Relaxed crystal structures

Zr3Co2 (C2/m), relaxed in r2SCAN:
{"group": "C2/m", "cell": {"a": 12.948, "b": 3.217, "c": 9.011, "beta": 106.92}, "sites": [["Zr", "4i", 0.0952, 0, 0.169], ["Zr", "4i", 0.3526, 0, 0.1208], ["Zr", "4i", 0.3662, 0, 0.4972], ["Co", "4i", 0.029, 0, 0.6573], ["Co", "4i", 0.247, 0, 0.733]]}
